Relaxed crystal structures

YGaF6 (R-3), relaxed in r2SCAN:
{"group": "R-3", "cell": {"a": 5.42, "c": 14.134}, "sites": [["Y", "3a", 0, 0, 0], ["Ga", "3b", 0, 0, 0.5], ["F", "18f", 0.2802, 0.36, 0.0892]]}

YCrF6 (R-3), relaxed in r2SCAN:
{"group": "R-3", "cell": {"a": 5.43, "c": 14.205}, "sites": [["Y", "3a", 0, 0, 0], ["Cr", "3b", 0, 0, 0.5], ["F", "18f", 0.2815, 0.3584, 0.0888]]}

YNiF5 (C2/c), relaxed in r2SCAN:
{"group": "C2/c", "cell": {"a": 8.942, "b": 6.526, "c": 7.503, "beta": 114.65}, "sites": [["Y", "4e", 0, 0.5552, 0.25], ["Ni", "4a", 0, 0, 0], ["F", "4e", 0, 0.8989, 0.25], ["F", "8f", 1.0105, 0.6904, 0.9657], ["F", "8f", 0.7607, 0.9739, 0.876]]}

Y3AgF10 (Fm-3m), relaxed in r2SCAN:
{"group": "Fm-3m", "cell": {"a": 11.478}, "sites": [["Ag", "8c", 0.25, 0.25, 0.25], ["Y", "24e", 0.2406, 0, 0], ["F", "32f", 0.1139, 0.1139, 0.1139], ["F", "48i", 0.5, 0.3337, 0.3337]]}

Y2AlCr2F15 (R-3c), relaxed in r2SCAN:
{"group": "R-3c", "cell": {"a": 5.241, "c": 69.758}, "sites": [["Al", "6b", 0, 0, 0], ["Y", "12c", 0, 0, 0.3001], ["Cr", "12c", 0, 0, 0.4017], ["F", "36f", 0.2972, 0.2597, 0.015], ["F", "36f", 0.0238, 0.4001, 0.0521], ["F", "18e", 0.392, 0, 0.25]]}

Y2AlRh2F15 (R-3c), relaxed in r2SCAN:
{"group": "R-3c", "cell": {"a": 5.141, "c": 70.761}, "sites": [["Al", "6b", 0, 0, 0], ["Y", "12c", 0, 0, 0.3002], ["Rh", "12c", 0, 0, 0.4017], ["F", "36f", 0.2976, 0.2709, 0.0149], ["F", "36f", 0.0208, 0.3673, 0.0516], ["F", "18e", 0.343, 0, 0.25]]}

Y4Al3Cr3F30 (R-3), relaxed in r2SCAN:
{"group": "R-3", "cell": {"a": 5.23, "c": 69.31}, "sites": [["Al", "3a", 0, 0, 0], ["Al", "6c", 0, 0, 0.4005], ["Y", "6c", 0, 0, 0.2997], ["Y", "6c", 0, 0, 0.1006], ["Cr", "6c", 0, 0, 0.1972], ["Cr", "3b", 0, 0, 0.5], ["F", "18f", 0.2987, 0.2584, 0.0152], ["F", "18f", 0.0354, 0.4069, 0.052], ["F", "18f", 0.6305, 0.9272, 0.0823], ["F", "18f", 0.3561, 0.068, 0.1198], ["F", "18f", 0.001, 0.6025, 0.1514]]}

Y2AlCr2F15 (R-3), relaxed in r2SCAN:
{"group": "R-3", "cell": {"a": 5.206, "c": 69.878}, "sites": [["Cr", "3a", 0, 0, 0], ["Al", "6c", 0, 0, 0.4012], ["Y", "6c", 0, 0, 0.2987], ["Y", "6c", 0, 0, 0.1011], ["Cr", "6c", 0, 0, 0.1969], ["Cr", "3b", 0, 0, 0.5], ["F", "18f", 0.3073, 0.2821, 0.0161], ["F", "18f", 0.0355, 0.403, 0.0529], ["F", "18f", 0.6302, 0.9306, 0.083], ["F", "18f", 0.3563, 0.0647, 0.1202], ["F", "18f", 0.0014, 0.6102, 0.1515]]}

Y2AlCr2F15 (Pba2), relaxed in r2SCAN:
{"group": "Pba2", "cell": {"a": 12.581, "b": 12.721, "c": 7.863}, "sites": [["Y", "4c", 0.0738, 0.2035, 0], ["Y", "4c", 0.2058, 0.9237, 0.4993], ["Al", "4c", 0.2167, 0.9247, 0.0013], ["Cr", "4c", 0.0762, 0.2149, 0.4964], ["Cr", "2b", 0, 0.5, -0.0027], ["Cr", "2b", 0, 0.5, 0.5001], ["F", "2b", 0, 0.5, 0.2491], ["F", "2b", 0, 0.5, 0.7488], ["F", "4c", 0.1559, 0.0536, 0.0269], ["F", "4c", 0.9146, 0.1342, 0.0209], ["F", "4c", 0.2184, 0.2994, 0.9674], ["F", "4c", 0.9891, 0.3521, -0.004], ["F", "4c", 0.3474, 0.9887, -0.0103], ["F", "4c", 0.1331, 0.0773, 0.4786], ["F", "4c", 0.9415, 0.1556, 0.4459], ["F", "4c", 0.2096, 0.2771, 0.5464], ["F", "4c", 0.0095, 0.3502, 0.5088], ["F", "4c", 0.3515, 0.012, 0.5019], ["F", "4c", 0.0518, 0.1894, 0.7301], ["F", "4c", 0.1016, 0.2363, 0.2638], ["F", "4c", 0.2327, 0.9131, 0.2271], ["F", "4c", 0.1972, 0.9371, 0.775]]}
